Relaxed point defects in RuO4 (P-43n)

Each is one defect in a periodic cell, named by the atoms that it adds and removes. Nearby atoms may have rearranged, and its site needn't be the most stable one. Unless it was free, the lattice is the bulk crystal's, which may come from another functional.

N in place of one O atom (NO63Ru16, charge +1), loosely relaxed in r2SCAN+rVV10:
80
Lattice="8.3081 8.3081 0 8.3081 0 -8.3081 0 8.3081 -8.3081" pbc="T T T"
O 13.586 13.466 -15.675
O 9.246 9.345 -15.588
O 11.354 11.482 -15.648
O 15.639 15.685 -15.65
O 6.917 9.268 -13.556
O 11.64 9.372 -13.574
O 15.673 13.796 -13.558
O 13.283 15.638 -13.593
O 13.53 11.571 -13.473
O 11.509 13.431 -13.455
O 9.37 7.386 -13.264
Ru 8.292 6.348 -12.457
Ru 12.553 12.527 -12.489
N 9.152 9.446 -12.23
Ru 7.163 9.631 -11.95
O 9.302 13.457 -11.565
O 13.513 13.556 -11.557
O 7.302 7.489 -11.546
O 15.629 11.378 -11.533
O 11.645 11.545 -11.47
O 9.152 5.353 -11.419
O 13.605 9.233 -11.365
O 5.064 9.351 -11.425
O 9.897 9.631 -11.359
O 11.396 15.694 -11.367
O 11.589 7.356 -11.326
O 7.254 11.147 -11.238
Ru 4.076 8.346 -10.415
Ru 12.624 8.29 -10.375
O 7.415 9.222 -9.596
O 5.084 7.364 -9.494
O 13.572 7.283 -9.417
O 3.162 9.326 -9.41
O 11.696 9.299 -9.396
O 9.432 3.197 -9.31
O 7.222 5.155 -9.303
O 11.356 5.152 -9.266
O 9.386 7.341 -9.316
O 15.649 9.339 -9.269
O 5.263 11.501 -9.307
O 13.58 11.528 -9.299
O 9.44 11.56 -9.286
O 7.216 13.441 -9.308
O 11.369 13.514 -9.288
O 9.31 15.724 -9.251
Ru 8.334 8.327 -8.454
Ru 8.308 0.062 -8.287
Ru 6.239 4.193 -8.324
Ru 10.388 4.158 -8.31
Ru 6.238 12.479 -8.335
Ru 10.403 12.539 -8.311
O 7.321 7.395 -7.498
O 9.221 9.366 -7.482
O 5.272 5.192 -7.37
O 7.204 11.502 -7.358
O 7.184 3.217 -7.33
O 9.404 5.117 -7.333
O 11.398 7.333 -7.286
O 5.196 9.295 -7.281
O 11.367 11.562 -7.336
O 9.433 13.512 -7.335
O 3.193 7.406 -7.183
O 13.338 9.286 -7.209
Ru 12.333 8.307 -6.28
Ru 4.235 8.357 -6.262
O 5.215 7.36 -5.325
O 11.338 9.279 -5.328
O 7.311 5.186 -5.151
O 9.268 7.118 -5.185
O 7.371 9.428 -5.175
O 5.035 3.206 -5.137
O 3.145 5.218 -5.119
O 9.277 11.407 -5.15
Ru 4.099 4.213 -4.162
Ru 8.314 6.143 -4.194
Ru 8.314 10.415 -4.187
O 3.112 3.264 -3.178
O 5.114 5.145 -3.195
O 7.379 7.12 -3.191
O 9.29 9.46 -3.2

N in place of one O atom (NO63Ru16, charge +3), loosely relaxed in r2SCAN+rVV10:
80
Lattice="8.3081 8.3081 0 8.3081 0 -8.3081 0 8.3081 -8.3081" pbc="T T T"
Ru 8.306 8.329 -16.561
O 9.223 9.338 -15.567
O 11.348 11.478 -15.629
O 13.577 13.472 -15.646
O 15.641 15.65 -15.602
O 11.669 9.418 -13.561
O 13.333 15.663 -13.581
O 11.671 13.435 -13.456
O 15.705 13.761 -13.494
O 9.394 7.303 -13.427
O 13.755 11.672 -13.444
O 7.176 9.305 -13.302
Ru 8.351 6.39 -12.494
N 10.134 11.157 -12.478
Ru 12.747 12.595 -12.485
O 9.64 10.329 -11.912
O 9.27 13.151 -11.76
Ru 6.886 9.587 -11.687
O 9.217 5.404 -11.464
O 7.367 7.491 -11.538
O 15.701 11.335 -11.474
O 11.789 11.554 -11.491
O 13.621 13.649 -11.512
O 11.512 7.35 -11.39
O 5.054 9.196 -11.416
O 13.535 9.218 -11.357
O 11.296 15.587 -11.298
O 7.058 11.167 -11.2
Ru 12.507 8.291 -10.402
Ru 3.991 8.196 -10.334
O 7.22 9.143 -9.646
O 11.515 9.317 -9.497
O 4.896 7.198 -9.355
O 13.417 7.302 -9.396
O 3.102 9.248 -9.399
O 9.403 11.488 -9.375
O 9.418 3.188 -9.28
O 7.194 5.139 -9.258
O 9.327 7.346 -9.301
O 15.646 9.26 -9.264
O 5.205 11.482 -9.263
O 13.611 11.456 -9.307
O 7.167 13.411 -9.325
O 11.338 13.441 -9.331
O 11.321 5.155 -9.248
O 9.337 15.682 -9.188
Ru 8.226 8.296 -8.478
Ru 10.36 12.457 -8.37
Ru 6.229 4.131 -8.302
Ru 10.372 4.154 -8.286
Ru 6.201 12.472 -8.32
O 7.27 7.325 -7.512
O 9.057 9.373 -7.514
O 5.218 5.091 -7.358
O 7.18 11.495 -7.358
O 11.313 11.47 -7.402
O 9.392 13.418 -7.389
O 7.186 3.177 -7.3
O 9.394 5.103 -7.292
O 11.417 7.376 -7.268
O 5.219 9.264 -7.287
O 13.379 9.321 -7.183
O 3.188 7.418 -7.139
Ru 12.373 8.332 -6.269
Ru 4.246 8.369 -6.24
O 7.231 5.264 -5.269
O 5.21 7.375 -5.294
O 11.383 9.287 -5.296
O 9.328 7.033 -5.158
O 5.028 3.139 -5.106
O 3.132 5.154 -5.138
O 7.395 9.37 -5.104
O 9.302 11.344 -5.136
Ru 8.328 6.028 -4.255
Ru 4.09 4.177 -4.159
Ru 8.362 10.361 -4.143
O 5.114 5.129 -3.22
O 9.36 9.407 -3.177
O 3.12 3.248 -3.141
O 7.502 6.95 -3.126

N in place of one O atom (NO63Ru16, atomic moments summing to 0.9 μB), loosely relaxed in r2SCAN+rVV10:
80
Lattice="8.3081 8.3081 0 8.3081 0 -8.3081 0 8.3081 -8.3081" pbc="T T T"
O 13.587 13.454 -15.686
O 9.246 9.353 -15.57
O 11.344 11.485 -15.638
O 15.64 15.691 -15.639
O 11.627 9.377 -13.56
O 15.685 13.815 -13.581
O 13.276 15.612 -13.601
O 6.874 9.253 -13.544
O 13.53 11.559 -13.474
O 11.501 13.413 -13.45
O 9.332 7.476 -13.161
Ru 12.556 12.517 -12.488
Ru 8.29 6.325 -12.428
N 9.059 9.39 -12.076
Ru 7.136 9.552 -11.893
O 9.325 13.452 -11.575
O 13.518 13.55 -11.568
O 7.27 7.43 -11.5
O 15.629 11.375 -11.546
O 11.663 11.534 -11.457
O 9.192 5.336 -11.409
O 13.621 9.233 -11.358
O 5.129 9.331 -11.394
O 7.189 11.197 -11.377
O 11.435 15.668 -11.364
O 11.614 7.348 -11.319
O 9.875 9.605 -11.261
Ru 4.097 8.337 -10.396
Ru 12.642 8.287 -10.368
O 7.466 9.269 -9.702
O 9.408 7.346 -9.359
O 13.591 7.279 -9.41
O 5.088 7.353 -9.446
O 3.166 9.345 -9.424
O 11.718 9.29 -9.382
O 9.432 3.191 -9.304
O 7.223 5.141 -9.303
O 11.364 5.142 -9.264
O 15.655 9.345 -9.257
O 5.263 11.508 -9.328
O 13.575 11.524 -9.288
O 9.432 11.596 -9.296
O 7.213 13.449 -9.324
O 11.377 13.532 -9.283
O 9.314 15.729 -9.23
Ru 8.35 8.359 -8.524
Ru 6.242 12.476 -8.354
Ru 8.312 0.07 -8.268
Ru 6.241 4.189 -8.318
Ru 10.387 4.157 -8.31
Ru 10.4 12.56 -8.314
O 7.299 7.421 -7.603
O 9.223 9.401 -7.533
O 5.282 5.19 -7.36
O 7.207 11.492 -7.385
O 7.19 3.214 -7.329
O 9.402 5.119 -7.338
O 11.378 7.34 -7.271
O 5.176 9.324 -7.271
O 11.357 11.569 -7.344
O 9.435 13.533 -7.335
O 3.183 7.425 -7.18
O 13.335 9.274 -7.202
Ru 12.331 8.301 -6.267
Ru 4.223 8.374 -6.257
O 5.213 7.374 -5.331
O 11.347 9.276 -5.306
O 5.01 3.229 -5.185
O 7.324 5.169 -5.153
O 9.267 7.112 -5.189
O 7.363 9.429 -5.187
O 9.277 11.4 -5.166
O 3.13 5.235 -5.116
Ru 4.095 4.219 -4.179
Ru 8.324 6.128 -4.197
Ru 8.312 10.412 -4.202
O 3.119 3.263 -3.192
O 5.122 5.146 -3.22
O 7.387 7.098 -3.188
O 9.286 9.455 -3.217

N in place of one O atom (NO63Ru16, charge +2, atomic moments summing to 0.8 μB), loosely relaxed in r2SCAN+rVV10:
80
Lattice="8.3081 8.3081 0 8.3081 0 -8.3081 0 8.3081 -8.3081" pbc="T T T"
O 13.589 13.438 -15.692
O 11.369 11.468 -15.642
O 15.641 15.646 -15.631
O 9.219 9.33 -15.544
O 11.621 9.361 -13.557
O 13.299 15.641 -13.581
O 13.574 11.587 -13.492
O 15.719 13.709 -13.536
O 6.896 9.258 -13.448
O 11.54 13.432 -13.446
O 9.405 7.266 -13.345
Ru 8.333 6.309 -12.482
Ru 12.617 12.551 -12.499
N 9.115 9.622 -12.054
Ru 7.105 9.564 -11.797
O 9.301 13.426 -11.614
O 13.586 13.606 -11.603
O 7.342 7.411 -11.545
O 15.64 11.351 -11.524
O 9.179 5.307 -11.448
O 5.127 9.328 -11.386
O 7.068 11.228 -11.405
O 11.75 11.578 -11.437
O 11.398 15.704 -11.367
O 11.555 7.364 -11.333
O 13.598 9.211 -11.349
O 9.962 9.894 -11.329
Ru 4.079 8.324 -10.395
Ru 12.605 8.274 -10.37
O 7.471 9.249 -9.7
O 5.025 7.321 -9.448
O 13.54 7.255 -9.414
O 3.147 9.311 -9.425
O 11.676 9.288 -9.391
O 9.435 3.173 -9.286
O 11.348 5.137 -9.263
O 7.242 5.159 -9.278
O 9.404 7.31 -9.292
O 5.275 11.464 -9.33
O 13.609 11.521 -9.307
O 9.424 11.563 -9.327
O 7.21 13.413 -9.336
O 11.362 13.52 -9.302
O 15.638 9.314 -9.239
O 9.323 15.731 -9.228
Ru 8.343 8.332 -8.496
Ru 6.24 12.453 -8.354
Ru 8.302 0.044 -8.26
Ru 10.394 4.141 -8.296
Ru 6.249 4.186 -8.317
Ru 10.392 12.535 -8.341
O 7.292 7.431 -7.562
O 9.211 9.36 -7.507
O 5.263 5.178 -7.376
O 7.215 11.48 -7.383
O 11.35 11.546 -7.375
O 9.421 13.496 -7.357
O 7.18 3.21 -7.311
O 9.414 5.099 -7.314
O 11.402 7.35 -7.274
O 5.18 9.294 -7.276
O 3.187 7.403 -7.173
O 13.358 9.292 -7.188
Ru 12.347 8.313 -6.267
Ru 4.224 8.357 -6.25
O 5.209 7.36 -5.321
O 11.357 9.283 -5.31
O 5.008 3.196 -5.162
O 7.279 5.185 -5.165
O 9.242 7.116 -5.207
O 7.373 9.411 -5.175
O 3.106 5.197 -5.12
O 9.284 11.381 -5.148
Ru 4.08 4.199 -4.174
Ru 8.301 6.128 -4.216
Ru 8.32 10.389 -4.184
O 3.119 3.242 -3.173
O 5.102 5.139 -3.223
O 7.384 7.091 -3.185
O 9.299 9.429 -3.206

Cr in place of one Ru atom (CrO64Ru15, charge -2), loosely relaxed in r2SCAN+rVV10:
80
Lattice="8.3081 8.3081 0 8.3081 0 -8.3081 0 8.3081 -8.3081" pbc="T T T"
Cr 8.31 8.31 -16.604
O 9.269 9.25 -15.652
O 15.652 15.679 -15.656
O 11.358 11.444 -15.64
O 13.566 13.481 -15.638
O 11.45 9.291 -13.556
O 13.477 15.637 -13.556
O 9.267 7.186 -13.493
O 7.347 9.43 -13.489
O 9.288 11.366 -13.475
O 15.635 13.559 -13.478
O 13.431 11.489 -13.443
O 11.49 13.439 -13.445
Ru 8.29 6.238 -12.51
Ru 8.325 10.378 -12.508
Ru 12.461 12.465 -12.471
O 9.27 5.28 -11.52
O 7.313 7.216 -11.539
O 9.303 9.399 -11.539
O 7.347 11.337 -11.517
O 15.629 11.371 -11.451
O 11.486 11.496 -11.498
O 13.436 13.435 -11.499
O 13.477 9.297 -11.363
O 9.294 13.56 -11.447
O 11.445 15.631 -11.363
O 11.527 7.348 -11.333
O 5.09 9.271 -11.335
Ru 4.103 8.29 -10.376
Ru 12.513 8.329 -10.375
O 5.077 7.314 -9.399
O 13.502 7.357 -9.428
O 3.117 9.263 -9.428
O 11.541 9.305 -9.397
O 9.429 3.135 -9.282
O 7.218 5.077 -9.303
O 11.338 5.102 -9.267
O 9.28 7.336 -9.283
O 7.335 9.282 -9.282
O 15.68 9.275 -9.255
O 5.282 11.517 -9.268
O 9.398 11.539 -9.301
O 13.551 11.453 -9.299
O 7.191 13.485 -9.273
O 11.373 13.469 -9.295
O 9.253 15.652 -9.25
Ru 6.235 4.105 -8.331
Ru 10.376 4.109 -8.296
Ru 8.308 8.309 -8.31
Ru 6.241 12.508 -8.292
Ru 10.381 12.509 -8.328
O 7.18 3.111 -7.362
O 9.437 13.504 -7.357
O 5.278 5.093 -7.348
O 9.398 5.076 -7.315
O 7.335 7.336 -7.337
O 9.282 9.281 -7.336
O 7.217 11.539 -7.311
O 11.338 11.522 -7.344
O 3.125 7.346 -7.178
O 11.542 7.314 -7.216
O 5.074 9.303 -7.219
O 13.491 9.273 -7.18
Ru 4.109 8.326 -6.235
Ru 12.508 8.293 -6.235
O 5.102 7.351 -5.276
O 11.517 9.27 -5.276
O 5.13 3.185 -5.129
O 3.183 5.128 -5.131
O 7.353 5.279 -5.096
O 9.304 7.221 -5.073
O 7.315 9.402 -5.077
O 9.268 11.343 -5.095
Ru 4.156 4.158 -4.157
Ru 8.329 6.239 -4.105
Ru 8.289 10.384 -4.107
O 3.184 3.184 -3.185
O 5.128 5.132 -3.184
O 7.353 7.185 -3.12
O 9.264 9.438 -3.119

Cr in place of one Ru atom (CrO64Ru15), loosely relaxed in r2SCAN+rVV10:
80
Lattice="8.3081 8.3081 0 8.3081 0 -8.3081 0 8.3081 -8.3081" pbc="T T T"
O 9.302 9.263 -15.662
O 15.622 15.664 -15.696
O 13.476 13.447 -15.371
O 11.226 12.115 -15.295
O 11.45 9.286 -13.596
O 13.492 15.685 -13.564
O 9.249 7.216 -13.494
O 15.63 13.559 -13.485
O 7.336 9.42 -13.419
O 13.354 11.533 -13.358
O 9.257 11.381 -13.31
O 11.521 13.571 -13.139
Ru 8.308 6.217 -12.517
Ru 8.27 10.374 -12.394
Ru 12.48 12.492 -12.281
O 9.32 5.243 -11.595
O 7.349 7.152 -11.496
O 15.698 11.347 -11.476
O 11.495 7.443 -11.433
O 9.241 9.392 -11.429
O 7.256 11.302 -11.416
O 9.218 13.587 -11.418
O 11.522 15.596 -11.358
O 5.148 9.257 -11.299
O 13.447 9.373 -11.345
O 11.499 11.512 -11.324
O 13.548 13.372 -11.318
Ru 4.188 8.234 -10.365
Ru 12.46 8.373 -10.415
O 10.009 3.106 -9.585
O 11.229 5.437 -9.574
O 13.429 7.369 -9.472
O 5.17 7.241 -9.425
O 3.202 9.158 -9.363
O 11.481 9.317 -9.422
O 7.395 5.061 -9.268
O 9.295 7.356 -9.284
O 7.276 9.225 -9.267
O 15.686 9.318 -9.317
O 9.353 11.506 -9.315
O 6.734 13.371 -9.348
O 11.296 13.459 -9.251
O 9.273 15.635 -9.313
O 13.713 11.454 -9.248
O 4.467 11.692 -8.961
Cr 10.947 4.093 -8.791
Ru 6.386 4.127 -8.293
Ru 8.3 8.292 -8.306
Ru 10.317 12.459 -8.316
Ru 5.879 12.464 -8.225
O 6.883 11.346 -7.478
O 5.411 5.139 -7.363
O 11.287 11.47 -7.359
O 7.334 3.166 -7.288
O 10.107 4.617 -7.284
O 7.379 7.283 -7.318
O 9.243 9.304 -7.344
O 9.319 13.403 -7.339
O 3.155 7.286 -7.175
O 11.527 7.308 -7.177
O 5.074 9.26 -7.235
O 13.442 9.29 -7.227
Ru 4.12 8.295 -6.235
Ru 12.492 8.316 -6.235
O 5.221 3.223 -5.292
O 3.208 5.113 -5.301
O 5.118 7.354 -5.259
O 11.507 9.289 -5.277
O 9.255 11.336 -5.195
O 7.341 5.246 -5.126
O 9.294 7.171 -5.106
O 7.285 9.431 -5.135
Ru 4.179 4.135 -4.332
Ru 8.311 10.373 -4.186
Ru 8.286 6.231 -4.14
O 3.215 3.084 -3.445
O 5.073 5.097 -3.276
O 9.306 9.378 -3.26
O 7.284 7.219 -3.213
Ru 8.319 8.319 -0.032

Cr in place of one Ru atom (CrO64Ru15, charge +2, atomic moments summing to 1.7 μB), loosely relaxed in r2SCAN+rVV10:
80
Lattice="8.3081 8.3081 0 8.3081 0 -8.3081 0 8.3081 -8.3081" pbc="T T T"
O 11.01 11.567 -15.866
O 13.232 13.212 -15.654
O 15.515 15.591 -15.675
O 9.268 9.109 -15.621
O 11.532 13.292 -13.77
O 11.451 9.248 -13.603
O 9.266 7.165 -13.457
O 7.302 9.442 -13.476
O 9.273 11.364 -13.481
O 15.597 13.56 -13.456
O 13.598 15.87 -13.513
O 13.475 11.349 -13.37
Ru 12.452 12.407 -12.577
Ru 8.288 6.209 -12.481
Ru 8.292 10.401 -12.504
O 11.433 11.533 -11.584
O 13.356 13.452 -11.639
O 9.257 5.243 -11.503
O 7.317 7.191 -11.513
O 9.268 9.428 -11.538
O 7.332 11.372 -11.518
O 15.66 11.352 -11.474
O 9.284 13.573 -11.512
O 11.531 15.577 -11.458
O 11.459 7.358 -11.351
O 13.412 9.305 -11.353
O 5.108 9.267 -11.321
Ru 4.141 8.228 -10.412
Ru 12.436 8.331 -10.39
O 5.123 7.248 -9.464
O 13.397 7.347 -9.405
O 3.124 9.14 -9.43
O 11.466 9.303 -9.41
O 5.269 11.345 -9.368
O 7.272 5.146 -9.308
O 9.259 7.386 -9.322
O 7.302 9.331 -9.283
O 15.664 9.258 -9.279
O 9.386 11.49 -9.301
O 13.624 11.512 -9.315
O 11.342 13.416 -9.295
O 9.189 15.521 -9.297
O 7.008 13.437 -9.219
O 11.309 5.41 -9.013
O 10.13 2.92 -8.359
Ru 6.309 4.161 -8.341
Ru 8.284 8.344 -8.335
Ru 6.09 12.364 -8.329
Ru 10.371 12.445 -8.32
Ru 8.256 16.517 -8.315
Cr 11.181 5.437 -7.468
O 7.297 3.17 -7.399
O 7.328 7.35 -7.37
O 11.34 11.457 -7.357
O 5.353 5.116 -7.338
O 9.273 9.285 -7.342
O 7.093 11.47 -7.335
O 9.405 13.41 -7.334
O 9.657 5.474 -7.184
O 11.614 7.197 -7.151
O 3.202 7.259 -7.195
O 5.078 9.279 -7.229
O 13.417 9.363 -7.228
Ru 4.145 8.274 -6.242
Ru 12.549 8.375 -6.209
O 5.148 7.346 -5.263
O 11.521 9.312 -5.294
O 7.364 5.291 -5.176
O 5.096 3.156 -5.103
O 3.18 5.126 -5.124
O 9.313 7.228 -5.126
O 7.327 9.41 -5.109
O 9.276 11.334 -5.146
Ru 8.316 6.248 -4.172
Ru 4.137 4.156 -4.139
Ru 8.316 10.377 -4.147
O 3.15 3.206 -3.155
O 5.114 5.129 -3.168
O 7.324 7.193 -3.195
O 9.312 9.417 -3.181

Cr in place of one Ru atom (CrO64Ru15, charge -1, atomic moments summing to 0.8 μB), loosely relaxed in r2SCAN+rVV10:
80
Lattice="8.3081 8.3081 0 8.3081 0 -8.3081 0 8.3081 -8.3081" pbc="T T T"
O 9.272 9.288 -15.686
O 15.693 15.659 -15.717
O 11.36 11.471 -15.645
O 13.567 13.455 -15.647
O 11.467 9.279 -13.564
O 13.464 15.648 -13.566
O 9.27 11.358 -13.453
O 15.657 13.563 -13.458
O 9.296 7.193 -13.438
O 7.319 9.418 -13.446
O 13.435 11.488 -13.432
O 11.487 13.433 -13.44
Ru 8.309 6.234 -12.477
Ru 8.31 10.373 -12.482
Ru 12.46 12.463 -12.463
O 9.279 5.271 -11.485
O 7.321 7.201 -11.507
O 9.297 9.403 -11.514
O 7.341 11.335 -11.487
O 15.647 11.36 -11.468
O 11.486 11.492 -11.491
O 13.43 13.438 -11.49
O 9.273 13.562 -11.472
O 5.128 9.269 -11.358
O 13.453 9.272 -11.357
O 11.459 15.65 -11.352
O 11.484 7.342 -11.344
Ru 4.138 8.309 -10.384
Ru 12.476 8.309 -10.379
O 5.107 7.327 -9.412
O 13.443 7.32 -9.427
O 3.182 9.309 -9.431
O 11.512 9.297 -9.405
O 9.44 3.191 -9.307
O 7.213 5.102 -9.296
O 11.363 5.137 -9.261
O 9.279 7.338 -9.287
O 7.335 9.285 -9.279
O 5.259 11.48 -9.27
O 9.406 11.509 -9.295
O 13.562 11.47 -9.278
O 7.189 13.426 -9.289
O 11.36 13.444 -9.273
O 15.67 9.285 -9.242
O 9.228 15.658 -9.227
Cr 8.316 0.086 -8.297
Ru 6.234 4.138 -8.315
Ru 10.388 4.145 -8.303
Ru 8.31 8.31 -8.308
Ru 6.227 12.467 -8.302
Ru 10.382 12.469 -8.308
O 5.267 5.135 -7.351
O 7.182 3.175 -7.319
O 9.412 5.112 -7.321
O 7.337 7.336 -7.338
O 9.286 9.279 -7.334
O 7.197 11.501 -7.314
O 11.345 11.479 -7.338
O 9.427 13.438 -7.322
O 3.174 7.32 -7.186
O 11.511 7.316 -7.199
O 5.099 9.298 -7.212
O 13.436 9.294 -7.19
Ru 4.135 8.315 -6.235
Ru 12.478 8.302 -6.231
O 5.131 7.35 -5.269
O 11.488 9.27 -5.264
O 5.132 3.181 -5.125
O 3.186 5.128 -5.135
O 7.346 5.264 -5.14
O 9.292 7.209 -5.105
O 7.324 9.412 -5.107
O 9.27 11.355 -5.127
Ru 4.159 4.16 -4.157
Ru 8.308 6.23 -4.144
Ru 8.306 10.385 -4.138
O 3.184 3.187 -3.185
O 5.128 5.135 -3.183
O 7.318 7.183 -3.18
O 9.299 9.429 -3.175

Cr in place of one Ru atom (CrO64Ru15, charge +1, atomic moments summing to 0.8 μB), loosely relaxed in r2SCAN+rVV10:
80
Lattice="8.3081 8.3081 0 8.3081 0 -8.3081 0 8.3081 -8.3081" pbc="T T T"
O 11.177 11.639 -15.787
O 13.316 13.335 -15.687
O 15.51 15.544 -15.7
O 9.245 9.063 -15.572
O 11.544 13.378 -13.704
O 11.447 9.25 -13.614
O 7.288 9.414 -13.453
O 9.239 11.351 -13.49
O 13.542 15.776 -13.531
O 9.278 7.159 -13.442
O 13.448 11.4 -13.442
O 15.624 13.541 -13.448
Ru 12.453 12.438 -12.581
Ru 8.296 6.201 -12.469
Ru 8.276 10.388 -12.497
O 11.429 11.544 -11.601
O 13.39 13.438 -11.616
O 9.261 5.242 -11.482
O 7.315 7.18 -11.51
O 9.268 9.428 -11.534
O 15.656 11.347 -11.471
O 7.317 11.358 -11.51
O 9.276 13.566 -11.514
O 11.479 7.381 -11.374
O 13.415 9.339 -11.367
O 11.517 15.566 -11.443
O 5.1 9.261 -11.341
Ru 4.15 8.217 -10.421
Ru 12.454 8.349 -10.404
O 5.145 7.236 -9.485
O 13.436 7.367 -9.446
O 3.141 9.12 -9.424
O 11.48 9.302 -9.411
O 7.273 5.115 -9.293
O 9.227 7.402 -9.341
O 15.669 9.265 -9.252
O 7.293 9.353 -9.273
O 5.221 11.384 -9.318
O 9.399 11.493 -9.313
O 13.621 11.496 -9.299
O 7.054 13.411 -9.284
O 11.351 13.423 -9.287
O 9.198 15.529 -9.302
O 11.327 5.432 -9.116
Ru 6.298 4.148 -8.322
Ru 8.27 8.351 -8.334
Ru 6.106 12.408 -8.334
Ru 10.375 12.446 -8.323
Ru 8.251 16.5 -8.305
O 10.328 2.884 -8.245
Cr 11.118 5.421 -7.555
O 7.263 3.161 -7.356
O 7.303 7.363 -7.376
O 11.339 11.458 -7.359
O 5.334 5.122 -7.343
O 9.269 9.282 -7.342
O 7.094 11.506 -7.324
O 9.402 13.408 -7.34
O 9.583 5.455 -7.206
O 11.578 7.213 -7.164
O 3.202 7.253 -7.195
O 5.076 9.272 -7.24
O 13.422 9.32 -7.227
Ru 4.143 8.276 -6.248
Ru 12.516 8.342 -6.216
O 5.149 7.356 -5.262
O 11.489 9.278 -5.284
O 7.355 5.29 -5.179
O 5.097 3.162 -5.107
O 3.166 5.117 -5.129
O 9.286 7.247 -5.097
O 7.319 9.411 -5.11
O 9.271 11.334 -5.141
Ru 8.302 6.243 -4.166
Ru 4.13 4.153 -4.142
Ru 8.309 10.374 -4.147
O 3.153 3.195 -3.16
O 5.107 5.13 -3.178
O 7.301 7.174 -3.183
O 9.297 9.41 -3.18

W in place of one Ru atom (O64Ru15W), loosely relaxed in r2SCAN+rVV10:
80
Lattice="8.3081 8.3081 0 8.3081 0 -8.3081 0 8.3081 -8.3081" pbc="T T T"
O 9.222 9.348 -15.671
O 11.375 11.381 -15.569
O 15.63 15.664 -15.647
O 13.601 13.512 -15.517
O 11.437 9.271 -13.477
O 15.597 13.598 -13.467
O 13.402 15.676 -13.512
O 9.23 7.237 -13.446
O 7.326 9.444 -13.401
O 13.409 11.534 -13.385
O 9.28 11.368 -13.321
O 11.479 13.495 -13.337
Ru 8.263 6.249 -12.481
Ru 8.286 10.389 -12.389
Ru 12.451 12.499 -12.392
O 9.249 5.269 -11.542
O 7.292 7.192 -11.475
O 15.56 11.313 -11.528
O 11.448 7.364 -11.365
O 9.246 9.402 -11.419
O 7.292 11.345 -11.414
O 11.481 11.518 -11.424
O 13.431 13.463 -11.414
O 9.261 13.607 -11.448
O 5.214 9.284 -11.346
O 13.417 9.278 -11.325
O 11.407 15.835 -11.229
Ru 12.426 8.305 -10.371
Ru 4.147 8.48 -10.331
O 9.452 3.036 -9.796
O 11.368 5.115 -9.619
O 13.391 7.303 -9.42
O 11.465 9.281 -9.391
O 3.244 9.654 -9.418
O 7.297 5.134 -9.264
O 9.275 7.354 -9.276
O 5.028 7.488 -9.3
O 7.298 9.273 -9.254
O 15.576 9.281 -9.3
O 9.41 11.542 -9.292
O 13.657 11.493 -9.271
O 7.052 13.456 -9.316
O 11.347 13.496 -9.263
O 9.265 15.695 -9.289
O 4.989 11.573 -9.124
Ru 6.32 4.161 -8.3
Ru 8.302 8.312 -8.297
Ru 16.576 8.347 -8.322
Ru 6.146 12.519 -8.254
Ru 10.381 12.503 -8.307
O 10.286 4.001 -7.428
O 7.159 11.504 -7.377
O 7.274 3.193 -7.309
O 5.338 5.143 -7.339
O 7.356 7.323 -7.313
O 9.275 9.3 -7.339
O 11.353 11.519 -7.345
O 9.405 13.461 -7.321
O 11.468 7.326 -7.152
O 3.115 7.414 -7.193
O 13.418 9.273 -7.186
O 5.065 9.358 -7.119
Ru 4.095 8.344 -6.186
Ru 12.436 8.321 -6.203
O 5.078 7.327 -5.271
O 11.463 9.322 -5.254
O 5.154 3.175 -5.157
O 7.269 9.455 -5.226
O 3.141 5.047 -5.125
O 7.37 5.223 -5.148
O 9.296 7.18 -5.144
O 9.25 11.36 -5.122
Ru 4.199 4.151 -4.178
Ru 8.306 6.227 -4.171
Ru 8.242 10.372 -4.198
O 5.171 5.187 -3.288
O 9.178 9.332 -3.261
O 7.292 7.204 -3.248
O 3.33 3.162 -3.067
W 2.691 3.486 -0.861

W in place of one Ru atom (O64Ru15W, charge +2), loosely relaxed in r2SCAN+rVV10:
80
Lattice="8.3081 8.3081 0 8.3081 0 -8.3081 0 8.3081 -8.3081" pbc="T T T"
O 11.348 11.447 -15.651
O 13.419 13.306 -15.453
O 11.42 9.265 -13.666
O 9.268 11.324 -13.455
O 15.63 13.692 -13.528
O 9.294 7.295 -13.411
O 13.414 11.497 -13.362
O 7.292 9.42 -13.323
O 11.484 13.467 -13.346
O 13.348 15.597 -13.293
Ru 8.309 6.285 -12.494
Ru 8.314 10.403 -12.417
Ru 12.452 12.471 -12.381
O 9.278 5.273 -11.56
O 15.706 11.458 -11.571
O 9.404 13.521 -11.554
O 7.337 7.214 -11.48
O 13.118 9.412 -11.472
O 9.307 9.457 -11.439
O 7.389 11.43 -11.45
O 11.466 11.505 -11.414
O 13.436 13.426 -11.412
O 11.37 7.314 -11.333
O 5.113 9.358 -11.32
O 11.445 15.742 -11.323
Ru 12.376 8.318 -10.46
Ru 4.148 8.375 -10.347
O 13.617 7.37 -9.665
O 15.478 9.356 -9.62
O 5.135 7.371 -9.427
O 9.252 15.65 -9.413
O 9.421 3.212 -9.29
O 7.224 5.083 -9.297
O 9.258 7.322 -9.29
O 11.482 9.15 -9.315
O 3.211 9.34 -9.339
O 13.555 11.474 -9.261
O 5.441 11.665 -9.299
O 11.367 13.467 -9.253
O 11.378 5.151 -9.225
O 7.348 9.308 -9.2
O 9.371 11.582 -9.242
O 7.136 13.864 -8.919
Ru 6.259 4.123 -8.309
Ru 10.389 4.149 -8.29
Ru 8.32 8.29 -8.277
Ru 10.428 12.473 -8.272
Ru 6.234 12.586 -8.153
O 0.575 7.717 -8.068
O 7.221 3.122 -7.354
O 14.851 7.767 -7.385
O 11.418 11.427 -7.396
O 5.337 5.116 -7.308
O 9.431 5.105 -7.282
O 7.359 7.315 -7.299
O 9.344 9.215 -7.304
O 7.244 11.6 -7.261
O 3.343 7.272 -7.226
O 13.924 8.856 -7.233
O 5.18 9.324 -7.166
O 9.532 13.424 -7.213
O 11.597 7.171 -7.097
Ru 12.577 8.172 -6.179
Ru 4.199 8.321 -6.234
O 11.699 9.433 -5.531
O 9.301 11.364 -5.255
O 5.159 7.429 -5.165
O 5.139 3.196 -5.142
O 3.22 5.166 -5.131
O 7.377 5.345 -5.079
O 7.351 9.418 -5.095
O 9.302 7.267 -5.019
Ru 4.183 4.183 -4.165
Ru 8.353 10.448 -4.208
Ru 8.384 6.23 -4.086
O 3.199 3.223 -3.193
O 5.171 5.149 -3.192
O 9.36 9.516 -3.227
O 7.415 7.118 -2.916
W 7.375 7.724 -0.932
